Relaxed point defects in DyZnAsO (R-3m)

Each is one defect in a periodic cell, named by the atoms that it adds and removes. Nearby atoms may have rearranged, and its site needn't be the most stable one. Unless it was free, the lattice is the bulk crystal's, which may come from another functional.

One interstitial Dy atom (As14Dy15O14Zn14, charge +3), loosely relaxed in r2SCAN:
57
Lattice="-9.8554 -3.414 0 -7.8843 6.828 0 -1.9711 -1.138 -10.2772" pbc="T T T"
Zn -11.787 0.021 -9.457
Zn -7.933 0.029 -9.458
Zn -3.946 -0.004 -9.455
Zn -9.864 3.35 -9.454
Zn -10.088 -3.301 -9.185
Zn -15.762 -0.248 -9.173
Zn -13.589 3.555 -9.186
As -7.898 -2.246 -8.61
As -17.759 1.122 -8.614
As -13.775 1.15 -8.61
As -11.963 -2.18 -8.487
As -5.926 0.983 -8.489
As -9.861 1.135 -8.525
As -11.678 4.617 -8.491
Dy -13.805 -1.126 -6.481
Dy -9.859 -1.128 -6.51
Dy -5.891 -1.142 -6.48
Dy -15.77 2.288 -6.467
Dy -11.807 2.265 -6.509
Dy -7.902 2.257 -6.523
Dy -9.858 5.705 -6.481
O -9.844 -3.426 -5.996
O -11.826 0.013 -5.976
O -7.874 -0.03 -5.992
O -3.945 0.013 -5.951
O -13.802 3.397 -6.016
O -9.847 3.406 -5.989
O -5.926 3.443 -6.013
O -9.852 -1.151 -4.308
O -5.9 -1.168 -4.268
O -13.806 -1.109 -4.291
O -15.764 2.292 -4.267
O -11.837 2.286 -4.285
O -7.881 2.264 -4.332
O -9.863 5.696 -4.292
Dy -9.875 -3.402 -3.772
Dy -11.819 -0.012 -3.774
Dy -7.875 -0.01 -3.802
Dy -3.924 0.018 -3.76
Dy -13.794 3.4 -3.818
Dy -9.854 3.397 -3.8
Dy -5.934 3.416 -3.8
As -9.714 1.038 -1.796
As -1.966 1.14 -1.756
As -5.9 1.293 -1.792
As -8.025 4.488 -1.787
As -7.906 -2.283 -1.674
As -13.776 1.108 -1.675
As -11.809 4.569 -1.669
Zn -5.927 -0.888 -1.112
Zn -15.965 2.137 -1.097
Zn -11.586 2.164 -1.098
Zn -9.896 -1.159 -0.823
Zn -3.892 2.247 -0.823
Zn -7.881 2.279 -0.824
Zn -9.841 5.751 -0.823
Dy -13.799 3.416 -0.004

One interstitial Dy atom (As14Dy15O14Zn14, charge +2, atomic moments summing to 0.7 μB), loosely relaxed in r2SCAN:
57
Lattice="-9.8554 -3.414 0 -7.8843 6.828 0 -1.9711 -1.138 -10.2772" pbc="T T T"
Zn -11.779 0.025 -9.455
Zn -7.913 -0.002 -9.458
Zn -9.861 3.354 -9.45
Zn -3.952 0.003 -9.446
Zn -10.098 -3.348 -9.195
Zn -13.588 3.521 -9.184
Zn -15.763 -0.199 -9.144
As -7.897 -2.267 -8.6
As -17.788 1.11 -8.56
As -13.746 1.137 -8.572
As -11.951 -2.184 -8.494
As -5.927 1.007 -8.494
As -9.837 1.128 -8.534
As -11.691 4.613 -8.497
Dy -13.801 -1.127 -6.482
Dy -9.851 -1.133 -6.515
Dy -5.9 -1.145 -6.495
Dy -15.771 2.277 -6.474
Dy -11.807 2.256 -6.516
Dy -7.899 2.268 -6.517
Dy -9.85 5.699 -6.49
O -9.844 -3.417 -5.992
O -11.818 0.005 -5.975
O -7.876 -0.025 -5.994
O -3.944 0.006 -5.96
O -13.797 3.398 -6.009
O -9.855 3.402 -5.985
O -5.918 3.437 -5.996
O -5.905 -1.162 -4.285
O -13.802 -1.114 -4.289
O -9.861 -1.141 -4.31
O -15.767 2.292 -4.273
O -11.836 2.279 -4.291
O -7.88 2.27 -4.323
O -9.852 5.701 -4.297
Dy -9.872 -3.392 -3.767
Dy -11.827 -0.004 -3.769
Dy -7.878 -0.011 -3.801
Dy -3.925 0.007 -3.766
Dy -13.793 3.413 -3.808
Dy -9.859 3.404 -3.792
Dy -5.923 3.42 -3.786
As -9.726 1.041 -1.789
As -5.894 1.262 -1.788
As -8.019 4.491 -1.781
As -7.935 -2.271 -1.714
As -13.785 1.133 -1.683
As -1.994 1.148 -1.748
As -11.773 4.581 -1.72
Zn -5.918 -0.942 -1.138
Zn -15.983 2.176 -1.094
Zn -11.578 2.208 -1.088
Zn -9.909 -1.168 -0.83
Zn -7.869 2.27 -0.836
Zn -3.915 2.283 -0.822
Zn -9.846 5.75 -0.824
Dy -13.8 3.414 -0.003

O in place of one As atom (As13Dy14O15Zn14, charge +1), loosely relaxed in r2SCAN:
56
Lattice="-9.8554 -3.414 0 -7.8843 6.828 0 -1.9711 -1.138 -10.2772" pbc="T T T"
Zn -9.78 -3.429 -9.383
Zn -11.878 -0.072 -9.387
Zn -15.771 -0.007 -9.395
Zn -7.916 0.091 -9.384
Zn -3.938 -0.359 -9.294
Zn -13.536 3.592 -9.291
Zn -10.165 3.583 -9.293
As -11.85 -2.385 -8.566
As -7.8 -2.219 -8.564
As -5.84 1.084 -8.562
As -13.788 1.234 -8.566
As -9.946 1.215 -8.569
O -11.847 4.543 -8.552
As -7.968 4.521 -8.556
Dy -13.789 -1.126 -6.549
Dy -9.853 -1.126 -6.537
Dy -5.927 -1.118 -6.503
Dy -15.778 2.283 -6.541
Dy -11.835 2.268 -6.51
Dy -7.88 2.273 -6.539
Dy -9.829 5.702 -6.495
O -9.847 -3.413 -5.984
O -3.935 -0.067 -6.013
O -11.83 0.012 -5.983
O -7.882 0.006 -5.973
O -9.915 3.445 -6.009
O -5.906 3.41 -5.994
O -13.753 3.451 -6.01
O -13.791 -1.159 -4.333
O -9.87 -1.142 -4.319
O -5.913 -1.126 -4.297
O -15.751 2.285 -4.327
O -11.833 2.277 -4.303
O -7.907 2.312 -4.327
O -9.839 5.707 -4.291
Dy -9.828 -3.403 -3.76
Dy -11.827 -0.001 -3.761
Dy -3.955 -0.002 -3.774
Dy -13.795 3.419 -3.769
Dy -9.865 3.411 -3.771
Dy -5.911 3.409 -3.774
Dy -7.893 0.008 -3.747
As -7.863 -2.278 -1.74
As -13.795 1.14 -1.74
As -9.861 1.128 -1.745
As -5.916 1.152 -1.749
As -1.965 1.153 -1.663
As -11.845 4.548 -1.672
As -7.864 4.544 -1.67
Zn -9.848 5.693 -1.242
Zn -9.82 -1.141 -0.884
Zn -5.917 -1.098 -0.874
Zn -15.753 2.29 -0.876
Zn -11.819 2.269 -0.877
Zn -7.899 2.264 -0.878
Zn -3.95 2.29 -0.878

O in place of one Dy atom (As14Dy13O15Zn14, charge -3), loosely relaxed in r2SCAN:
56
Lattice="-9.8554 -3.414 0 -7.8843 6.828 0 -1.9711 -1.138 -10.2772" pbc="T T T"
Zn -11.831 -0.153 -9.592
Zn -9.801 -3.572 -9.369
Zn -7.892 -0.078 -9.408
Zn -4.015 -0.144 -9.39
Zn -15.815 -0.032 -9.321
Zn -13.748 3.335 -9.338
Zn -9.884 3.336 -9.25
As -11.832 -2.461 -8.934
As -7.88 -2.353 -8.586
As -13.748 1.011 -8.564
As -9.901 0.997 -8.6
As -5.928 1.076 -8.579
As -11.828 4.498 -8.451
As -7.912 4.474 -8.437
O -11.823 -2.105 -7.138
Dy -13.725 -1.204 -6.468
Dy -5.976 -1.184 -6.488
Dy -15.748 2.227 -6.488
Dy -7.843 2.205 -6.488
Dy -11.821 2.27 -6.481
Dy -9.934 -1.182 -6.443
O -7.875 -0.026 -5.956
O -13.843 3.346 -5.963
O -5.896 3.374 -5.959
O -9.375 -3.206 -5.864
O -11.832 0.156 -5.871
O -4.436 0.186 -5.87
O -9.819 2.92 -5.937
O -5.994 -1.264 -4.25
O -7.777 2.238 -4.267
O -13.718 -1.109 -4.245
O -9.923 -1.097 -4.203
O -15.741 2.136 -4.239
O -11.9 2.374 -4.243
O -9.848 5.68 -4.223
Dy -9.851 3.471 -3.877
Dy -9.892 -3.51 -3.828
Dy -3.898 -0.072 -3.828
Dy -7.855 -0.014 -3.764
Dy -5.872 3.347 -3.751
Dy -11.863 0.083 -3.723
Dy -13.85 3.372 -3.736
As -9.846 1.254 -1.854
As -5.883 1.076 -1.766
As -7.89 -2.338 -1.715
As -13.813 1.134 -1.69
As -2.011 1.072 -1.72
As -11.819 4.526 -1.724
As -7.88 4.517 -1.692
Zn -9.879 -1.075 -1.48
Zn -5.898 -1.179 -0.869
Zn -7.823 2.246 -0.875
Zn -3.937 2.275 -0.853
Zn -15.807 2.218 -0.753
Zn -11.845 2.27 -0.84
Zn -9.845 5.619 -0.777

O in place of one Dy atom (As14Dy13O15Zn14, charge -5), loosely relaxed in r2SCAN:
56
Lattice="-9.8554 -3.414 0 -7.8843 6.828 0 -1.9711 -1.138 -10.2772" pbc="T T T"
Zn -11.878 0.011 -9.473
Zn -7.918 -0.005 -9.51
Zn -13.786 3.451 -9.46
Zn -9.932 -3.399 -9.381
Zn -15.876 0.04 -9.425
Zn -3.958 0.026 -9.345
Zn -9.897 3.464 -9.311
As -7.911 -2.266 -8.67
As -11.853 -2.227 -8.553
As -13.853 1.166 -8.62
As -9.881 1.151 -8.65
As -5.988 1.175 -8.607
As -17.797 1.195 -8.5
As -11.861 4.588 -8.508
Dy -6.015 -1.118 -6.55
Dy -13.805 -1.154 -6.542
Dy -9.858 -1.023 -6.546
Dy -11.924 2.247 -6.546
Dy -15.851 2.255 -6.476
Dy -7.868 2.428 -6.446
O -15.62 -0.035 -6.054
O -9.411 -3.048 -5.975
O -11.886 0.026 -6.047
O -7.916 0.005 -6.049
O -4.419 0.225 -5.968
O -9.941 2.826 -5.963
O -13.853 3.449 -6.047
O -7.871 4.511 -4.981
O -6.024 -1.183 -4.313
O -13.752 -1.084 -4.303
O -9.955 -0.942 -4.34
O -7.758 2.068 -4.265
O -12.057 2.224 -4.346
O -15.588 2.291 -4.266
O -10.083 5.83 -4.231
Dy -17.855 3.138 -4.018
Dy -9.675 3.646 -4.012
Dy -4.037 0.061 -3.863
Dy -6.058 3.504 -3.852
Dy -7.959 -0.055 -3.806
Dy -11.877 0.053 -3.802
Dy -13.813 3.436 -3.793
As -7.977 -2.285 -1.759
As -9.899 1.225 -1.834
As -5.935 1.151 -1.796
As -11.831 4.571 -1.81
As -13.852 1.136 -1.739
As -1.964 1.149 -1.737
As -7.904 4.594 -1.664
Zn -5.957 -1.153 -0.968
Zn -9.895 -1.037 -0.889
Zn -11.882 2.314 -0.937
Zn -7.911 2.294 -0.93
Zn -3.942 2.271 -0.898
Zn -15.781 2.307 -0.811
Zn -9.898 5.724 -0.833

O in place of one Zn atom (As14Dy14O15Zn13, charge -2), loosely relaxed in r2SCAN:
56
Lattice="-9.8554 -3.414 0 -7.8843 6.828 0 -1.9711 -1.138 -10.2772" pbc="T T T"
Zn -3.98 -0.112 -9.543
Zn -9.967 3.451 -9.533
Zn -9.902 -3.432 -9.369
Zn -15.826 -0.026 -9.366
Zn -11.793 -0.036 -9.389
Zn -7.881 0.017 -9.384
Zn -14.003 3.265 -9.04
As -11.898 -2.319 -8.555
As -9.864 1.166 -8.553
As -11.961 4.482 -8.647
As -17.8 1.119 -8.53
As -5.902 1.117 -8.532
As -7.989 -2.243 -8.419
As -13.812 1.002 -8.395
Dy -13.813 -1.174 -6.452
Dy -9.869 -1.13 -6.495
Dy -5.931 -1.113 -6.516
Dy -11.815 2.237 -6.505
Dy -15.78 2.263 -6.463
Dy -7.901 2.296 -6.495
Dy -9.833 5.696 -6.508
O -9.831 -3.402 -5.956
O -11.818 -0.089 -5.964
O -7.927 0.049 -5.983
O -3.93 -0.058 -5.933
O -13.762 3.423 -5.946
O -9.893 3.439 -5.947
O -5.941 3.408 -5.946
O -13.805 -1.096 -4.268
O -9.8 -1.127 -4.276
O -6.017 -1.054 -4.331
O -11.801 2.144 -4.325
O -15.759 2.269 -4.278
O -7.851 2.283 -4.29
O -9.733 5.751 -4.327
Dy -7.878 0.054 -3.756
Dy -9.81 -3.416 -3.71
Dy -3.901 -0.153 -3.695
Dy -11.809 -0.052 -3.719
Dy -5.916 3.43 -3.712
Dy -13.668 3.483 -3.745
Dy -9.959 3.502 -3.711
O -11.844 4.534 -3.118
As -1.869 1.125 -1.762
As -7.686 -2.188 -1.655
As -5.781 1.14 -1.686
As -9.796 1.218 -1.703
As -13.615 1.3 -1.65
As -7.83 4.605 -1.746
As -11.212 4.897 -1.064
Zn -9.793 -1.096 -0.95
Zn -15.716 2.297 -0.96
Zn -7.77 2.334 -0.966
Zn -3.781 2.37 -0.975
Zn -5.642 -1.135 -0.726
Zn -11.663 2.494 -0.703

O in place of one Zn atom (As14Dy14O15Zn13, charge -4), relaxed in r2SCAN:
56
Lattice="-9.8554 -3.414 0 -7.8843 6.828 0 -1.9711 -1.138 -10.2772" pbc="T T T"
Zn -3.986 -0.071 -9.542
Zn -9.982 3.414 -9.541
Zn -9.914 -3.434 -9.393
Zn -15.83 -0.049 -9.386
Zn -11.813 -0.046 -9.39
Zn -7.891 0.006 -9.391
Zn -14.094 3.198 -8.908
As -12.029 4.46 -8.835
As -9.874 1.16 -8.557
As -7.975 4.508 -8.604
As -11.903 -2.344 -8.549
As -5.927 1.109 -8.535
As -8.031 -2.246 -8.396
As -13.837 0.942 -8.346
Dy -9.849 -1.086 -6.466
Dy -5.949 -1.101 -6.489
Dy -11.852 2.218 -6.471
Dy -13.787 -1.251 -6.417
Dy -15.985 2.098 -6.447
Dy -7.93 2.443 -6.428
Dy -9.649 5.674 -6.444
O -9.816 -3.277 -5.982
O -11.814 -0.123 -5.97
O -3.975 -0.099 -5.963
O -7.943 0.047 -5.987
O -5.846 3.27 -5.973
O -10.044 3.43 -5.981
O -13.573 3.549 -5.964
O -6.059 -1.028 -4.31
O -11.851 2.052 -4.312
O -15.612 2.313 -4.311
O -9.781 5.912 -4.302
O -13.778 -1.143 -4.244
O -9.81 -1.113 -4.249
O -7.859 2.192 -4.244
Dy -9.771 -3.501 -3.758
Dy -7.909 0.035 -3.768
Dy -13.602 3.485 -3.788
Dy -6.015 3.468 -3.769
Dy -9.888 3.62 -3.752
Dy -3.929 -0.17 -3.713
Dy -11.824 -0.088 -3.726
O -11.801 4.531 -3.278
As -7.846 4.631 -1.756
As -7.651 -2.163 -1.65
As -1.84 1.107 -1.741
As -5.763 1.155 -1.681
As -9.813 1.263 -1.693
As -13.588 1.317 -1.632
Zn -9.781 -1.073 -0.953
Zn -15.703 2.317 -1.004
Zn -7.763 2.34 -0.994
Zn -3.758 2.37 -0.967
As -11.121 4.956 -0.844
Zn -5.591 -1.124 -0.694
Zn -11.659 2.559 -0.688

As in place of one O atom (As15Dy14O13Zn14, charge -1), loosely relaxed in r2SCAN:
56
Lattice="-9.8554 -3.414 0 -7.8843 6.828 0 -1.9711 -1.138 -10.2772" pbc="T T T"
Zn -13.873 3.314 -9.512
Zn -9.867 3.369 -9.503
Zn -15.724 -0.063 -9.444
Zn -11.812 -0.082 -9.351
Zn -7.908 -0.021 -9.413
Zn -3.972 -0.025 -9.403
Zn -9.865 -3.432 -9.322
As -7.873 -2.296 -8.604
As -17.68 1.079 -8.568
As -13.784 1.086 -8.551
As -9.859 1.116 -8.563
As -5.947 1.111 -8.578
As -11.935 4.467 -8.65
As -11.849 -2.342 -8.4
Dy -9.933 5.325 -7.027
Dy -6.065 -1.163 -6.49
Dy -13.859 -1.136 -6.487
Dy -9.844 -1.09 -6.49
Dy -11.834 2.185 -6.529
Dy -7.843 2.242 -6.528
Dy -15.635 2.288 -6.493
O -9.863 3.184 -6.069
O -11.861 -0.021 -5.961
O -7.921 0.038 -5.976
O -13.711 3.375 -5.976
O -5.936 3.424 -5.974
O -9.145 -3.034 -5.885
O -4.54 0.245 -5.926
As -9.8 5.897 -4.473
O -6.104 -1.23 -4.252
O -13.847 -1.038 -4.253
O -11.817 2.202 -4.29
O -7.869 2.255 -4.294
O -9.849 -0.981 -4.24
O -15.592 2.226 -4.241
Dy -9.486 -3.202 -3.753
Dy -4.271 0.139 -3.779
Dy -9.854 3.24 -3.796
Dy -5.934 3.449 -3.751
Dy -11.857 -0.046 -3.739
Dy -7.918 0.039 -3.728
Dy -13.714 3.383 -3.747
As -11.807 4.546 -1.793
As -13.786 1.146 -1.714
As -9.867 1.109 -1.665
As -5.962 1.189 -1.721
As -1.956 1.173 -1.68
As -7.868 4.57 -1.747
As -7.83 -2.217 -1.614
Zn -9.853 5.715 -1.043
Zn -5.827 -1.085 -0.875
Zn -15.752 2.3 -0.922
Zn -11.823 2.295 -0.887
Zn -7.921 2.31 -0.86
Zn -3.943 2.284 -0.872
Zn -9.858 -1.154 -0.766

As in place of one Dy atom (As15Dy13O14Zn14, charge -2), loosely relaxed in r2SCAN:
56
Lattice="-9.8554 -3.414 0 -7.8843 6.828 0 -1.9711 -1.138 -10.2772" pbc="T T T"
Zn -11.816 -0.055 -9.396
Zn -15.803 0.006 -9.402
Zn -7.889 0.012 -9.446
Zn -3.911 0.001 -9.386
Zn -13.813 3.395 -9.395
Zn -9.816 3.418 -9.434
Zn -9.875 -3.442 -9.309
As -7.876 -2.254 -8.608
As -13.79 1.129 -8.578
As -5.911 1.126 -8.603
As -9.855 1.153 -8.577
As -11.81 4.538 -8.608
As -11.824 -2.29 -8.508
As -17.741 1.129 -8.517
Dy -5.9 -1.192 -6.497
Dy -13.785 -1.107 -6.519
Dy -9.821 -1.113 -6.521
Dy -15.781 2.276 -6.525
Dy -11.885 2.291 -6.512
Dy -7.817 2.251 -6.542
As -10.629 5.073 -6.303
O -11.819 0.034 -5.989
O -7.864 0.004 -5.988
O -4.293 0.23 -5.95
O -9.814 3.235 -6.01
O -13.862 3.342 -5.995
O -5.896 3.38 -5.99
O -9.444 -3.164 -5.915
O -5.978 -1.211 -4.276
O -13.747 -1.085 -4.286
O -9.871 -1.05 -4.286
O -15.746 2.192 -4.28
O -11.849 2.27 -4.289
O -7.868 2.273 -4.318
O -9.807 5.683 -4.213
Dy -9.829 -3.404 -3.828
Dy -11.818 0.009 -3.769
Dy -7.892 -0.006 -3.766
Dy -3.95 -0.04 -3.829
Dy -13.812 3.383 -3.767
Dy -9.872 3.417 -3.764
Dy -5.889 3.391 -3.77
As -13.771 1.133 -1.751
As -5.895 1.121 -1.792
As -9.83 1.151 -1.763
As -1.943 1.154 -1.751
As -7.817 4.547 -1.753
As -7.896 -2.283 -1.731
As -11.814 4.545 -1.738
Zn -9.802 5.698 -1.005
Zn -5.92 -1.14 -0.896
Zn -11.8 2.265 -0.884
Zn -7.864 2.279 -0.892
Zn -3.926 2.272 -0.894
Zn -9.839 -1.107 -0.818
Zn -15.706 2.29 -0.822

As in place of one Dy atom (As15Dy13O14Zn14, charge -4), loosely relaxed in r2SCAN:
56
Lattice="-9.8554 -3.414 0 -7.8843 6.828 0 -1.9711 -1.138 -10.2772" pbc="T T T"
Zn -15.808 -0.003 -9.457
Zn -7.891 -0.041 -9.502
Zn -13.744 3.398 -9.521
Zn -11.832 -0.135 -9.354
Zn -9.886 3.422 -9.381
Zn -9.895 -3.479 -9.288
Zn -3.936 -0.05 -9.318
As -7.864 -2.313 -8.698
As -9.853 1.104 -8.669
As -13.795 1.12 -8.632
As -5.945 1.124 -8.637
As -17.748 1.083 -8.533
As -11.85 4.51 -8.523
As -11.834 -2.363 -8.398
Dy -6.022 -1.205 -6.532
Dy -13.834 -1.125 -6.517
Dy -9.857 -1.06 -6.519
Dy -11.836 2.222 -6.525
Dy -7.82 2.221 -6.526
Dy -15.734 2.266 -6.533
O -11.858 0.013 -6.01
O -7.89 -0.004 -6.034
O -13.789 3.317 -6.015
O -5.904 3.416 -6.011
O -9.093 -2.95 -5.896
O -4.725 0.38 -5.894
O -9.831 2.74 -5.922
As -9.836 5.412 -5.495
O -11.834 -3 -4.743
O -6.065 -1.304 -4.308
O -13.833 -0.998 -4.275
O -9.841 -0.946 -4.275
O -15.691 2.188 -4.286
O -11.914 2.168 -4.278
O -7.776 2.184 -4.28
Dy -9.804 -3.301 -3.894
Dy -3.996 0.066 -3.914
Dy -11.855 -0.08 -3.78
Dy -7.861 -0.041 -3.783
Dy -9.851 3.16 -3.799
Dy -13.805 3.344 -3.789
Dy -5.926 3.426 -3.776
As -11.783 4.548 -1.894
As -13.783 1.127 -1.757
As -5.891 1.114 -1.814
As -7.911 4.574 -1.79
As -7.91 -2.31 -1.704
As -9.846 1.07 -1.721
As -1.932 1.124 -1.658
Zn -5.883 -1.184 -0.969
Zn -7.878 2.29 -0.952
Zn -11.798 2.298 -0.945
Zn -3.92 2.269 -0.892
Zn -15.763 2.233 -0.839
Zn -9.877 5.674 -0.849
Zn -9.841 -1.159 -0.711

As in place of one Dy atom (As15Dy13O14Zn14, charge -6), loosely relaxed in r2SCAN:
56
Lattice="-9.8554 -3.414 0 -7.8843 6.828 0 -1.9711 -1.138 -10.2772" pbc="T T T"
Zn -13.74 3.432 -9.559
Zn -15.789 0.01 -9.494
Zn -7.894 -0.029 -9.524
Zn -9.871 3.478 -9.453
Zn -9.886 -3.456 -9.305
Zn -11.84 -0.125 -9.32
Zn -3.916 -0.003 -9.222
As -7.853 -2.296 -8.726
As -9.849 1.169 -8.709
As -17.73 1.099 -8.579
As -13.803 1.162 -8.642
As -5.972 1.163 -8.603
As -11.833 4.516 -8.519
As -11.78 -2.338 -8.315
Dy -5.99 -1.213 -6.546
Dy -13.898 -1.103 -6.498
Dy -11.811 2.239 -6.468
Dy -15.795 2.332 -6.544
Dy -7.942 2.304 -6.475
Dy -9.858 -0.762 -6.414
O -7.747 0.017 -6.053
O -12.039 0.073 -6.052
O -9.099 -2.8 -5.967
O -4.567 0.288 -5.972
O -13.829 3.336 -6.04
O -5.957 3.467 -6.036
O -9.867 1.602 -5.621
As -9.636 4.929 -5.491
O -11.856 -2.319 -4.643
O -6.026 -1.307 -4.33
O -14.003 -0.974 -4.272
O -15.738 2.247 -4.325
O -12.024 2.21 -4.258
O -9.747 -0.892 -4.213
O -7.711 2.18 -4.237
Dy -9.972 -3.226 -4.065
Dy -3.767 0.063 -4.036
Dy -11.908 -0.224 -3.826
Dy -7.785 -0.023 -3.809
Dy -9.886 2.912 -3.792
Dy -13.855 3.361 -3.811
Dy -5.991 3.497 -3.797
As -11.76 4.546 -1.94
As -13.761 1.111 -1.788
As -5.851 1.097 -1.811
As -7.932 4.596 -1.805
As -7.934 -2.318 -1.728
As -9.849 1.016 -1.658
As -1.918 1.129 -1.562
Zn -5.882 -1.219 -1.003
Zn -11.792 2.31 -0.953
Zn -7.866 2.299 -0.997
Zn -15.744 2.225 -0.883
Zn -3.922 2.272 -0.872
Zn -9.894 5.673 -0.832
Zn -9.816 -1.183 -0.623

As in place of one Dy atom (As15Dy13O14Zn14, charge -3, atomic moments summing to 0.7 μB), loosely relaxed in r2SCAN:
56
Lattice="-9.8554 -3.414 0 -7.8843 6.828 0 -1.9711 -1.138 -10.2772" pbc="T T T"
Zn -7.887 -0.004 -9.455
Zn -13.8 3.396 -9.492
Zn -11.824 -0.057 -9.399
Zn -15.819 0.012 -9.397
Zn -3.921 -0.007 -9.386
Zn -9.838 3.416 -9.39
Zn -9.888 -3.436 -9.305
As -11.856 4.524 -8.672
As -7.868 -2.274 -8.633
As -13.799 1.139 -8.598
As -9.853 1.13 -8.575
As -5.924 1.132 -8.597
As -11.834 -2.291 -8.501
As -17.752 1.137 -8.496
Dy -5.909 -1.204 -6.519
Dy -13.787 -1.123 -6.522
Dy -9.827 -1.104 -6.518
Dy -15.792 2.274 -6.524
Dy -11.887 2.303 -6.539
Dy -7.83 2.259 -6.537
As -10.728 5.031 -6.231
O -11.826 0.01 -5.999
O -7.874 0.017 -6.004
O -4.284 0.201 -5.964
O -9.826 3.184 -5.99
O -13.877 3.331 -6.02
O -5.891 3.381 -5.996
O -9.405 -3.134 -5.898
O -6.017 -1.215 -4.304
O -13.745 -1.078 -4.299
O -9.859 -1.014 -4.283
O -15.73 2.177 -4.279
O -11.881 2.236 -4.31
O -7.837 2.276 -4.318
O -9.654 5.782 -3.972
Dy -9.77 -3.372 -3.783
Dy -3.858 -0.105 -3.848
Dy -11.821 0.015 -3.775
Dy -7.875 0.012 -3.78
Dy -13.795 3.389 -3.797
Dy -5.881 3.384 -3.769
Dy -9.881 3.496 -3.778
As -5.865 1.116 -1.801
As -9.819 1.168 -1.766
As -11.854 4.516 -1.838
As -7.89 -2.267 -1.711
As -13.782 1.149 -1.743
As -1.948 1.158 -1.725
As -7.828 4.537 -1.708
Zn -9.87 5.666 -0.983
Zn -5.897 -1.14 -0.919
Zn -11.796 2.263 -0.898
Zn -7.833 2.269 -0.889
Zn -3.915 2.291 -0.89
Zn -9.849 -1.096 -0.819
Zn -15.733 2.294 -0.811

As in place of one Zn atom (As15Dy14O14Zn13, charge +1), loosely relaxed in r2SCAN:
56
Lattice="-9.8554 -3.414 0 -7.8843 6.828 0 -1.9711 -1.138 -10.2772" pbc="T T T"
Zn -9.858 -3.422 -9.398
Zn -15.773 -0.002 -9.396
Zn -11.837 0 -9.396
Zn -7.889 0.001 -9.401
Zn -3.942 0.003 -9.292
Zn -13.81 3.414 -9.312
Zn -9.846 3.403 -9.309
As -11.819 -2.267 -8.553
As -7.899 -2.264 -8.553
As -13.8 1.134 -8.551
As -17.734 1.146 -8.548
As -9.861 1.128 -8.548
As -5.923 1.144 -8.547
As -11.822 4.549 -8.425
Dy -13.792 -1.129 -6.54
Dy -9.849 -1.136 -6.535
Dy -5.914 -1.138 -6.521
Dy -15.779 2.271 -6.546
Dy -11.827 2.293 -6.529
Dy -7.877 2.269 -6.529
Dy -9.863 5.686 -6.521
O -9.857 -3.418 -5.996
O -11.818 0.006 -5.997
O -7.889 -0.002 -5.98
O -3.952 0.019 -5.988
O -13.823 3.388 -5.992
O -9.835 3.395 -5.978
O -5.904 3.403 -5.998
O -13.79 -1.128 -4.319
O -9.86 -1.137 -4.318
O -5.917 -1.149 -4.312
O -15.783 2.261 -4.325
O -11.836 2.289 -4.314
O -7.877 2.273 -4.312
O -9.857 5.697 -4.314
Dy -9.84 -3.403 -3.802
Dy -11.825 0.029 -3.801
Dy -7.883 -0.008 -3.766
Dy -3.959 0.009 -3.794
Dy -13.838 3.4 -3.796
Dy -9.851 3.392 -3.784
Dy -5.894 3.393 -3.796
As -1.975 1.183 -1.792
As -11.862 4.531 -1.765
As -7.842 4.524 -1.766
As -7.86 -2.294 -1.744
As -13.782 1.122 -1.735
As -9.868 1.109 -1.749
As -5.929 1.154 -1.75
As -9.838 5.709 -0.961
Zn -9.811 -1.155 -0.859
Zn -5.918 -1.098 -0.863
Zn -15.74 2.284 -0.864
Zn -11.81 2.261 -0.851
Zn -7.918 2.242 -0.847
Zn -3.972 2.267 -0.842

Dy in place of one O atom (As14Dy15O13Zn14, charge +1, atomic moments summing to 1.3 μB), loosely relaxed in r2SCAN:
56
Lattice="-9.8554 -3.414 0 -7.8843 6.828 0 -1.9711 -1.138 -10.2772" pbc="T T T"
Zn -9.853 -3.424 -9.397
Zn -15.785 0.013 -9.448
Zn -11.84 -0.046 -9.396
Zn -7.886 0.01 -9.434
Zn -9.825 3.411 -9.254
Zn -3.946 0.017 -9.248
Zn -13.778 3.427 -9.248
As -7.886 -2.252 -8.593
As -13.796 1.129 -8.594
As -9.867 1.12 -8.596
As -5.935 1.164 -8.599
As -11.807 -2.296 -8.513
As -17.724 1.162 -8.528
As -11.774 4.58 -8.28
Dy -13.829 -1.095 -6.585
Dy -9.855 -1.092 -6.589
Dy -5.972 -1.139 -6.563
Dy -11.843 2.204 -6.561
Dy -15.717 2.278 -6.586
Dy -7.845 2.266 -6.578
Dy -9.786 5.724 -6.359
O -9.693 -3.334 -6.077
O -4.124 0.111 -6.051
O -11.853 -0.06 -6.027
O -7.892 0.007 -6.033
O -9.843 3.232 -6.036
O -13.751 3.4 -6.016
O -5.951 3.457 -6.025
O -13.924 -1.02 -4.35
O -9.815 -1.043 -4.356
O -6.024 -1.157 -4.337
O -11.857 2.104 -4.337
O -7.819 2.188 -4.338
O -15.631 2.331 -4.349
Dy -9.512 -3.204 -3.914
Dy -4.305 0.228 -3.909
Dy -9.856 2.972 -3.891
Dy -11.886 -0.13 -3.812
Dy -7.885 -0.005 -3.787
Dy -13.685 3.411 -3.812
Dy -5.988 3.52 -3.813
Dy -9.862 5.701 -2.912
As -13.796 1.129 -1.782
As -7.834 -2.282 -1.721
As -9.886 1.059 -1.72
As -5.972 1.189 -1.749
As -1.979 1.131 -1.608
As -11.819 4.556 -1.612
As -7.874 4.581 -1.609
Zn -5.93 -1.077 -0.877
Zn -11.845 2.225 -0.89
Zn -15.698 2.288 -0.854
Zn -7.954 2.252 -0.875
Zn -3.995 2.306 -0.888
Zn -9.803 -1.179 -0.829
Zn -9.847 5.693 -0.319
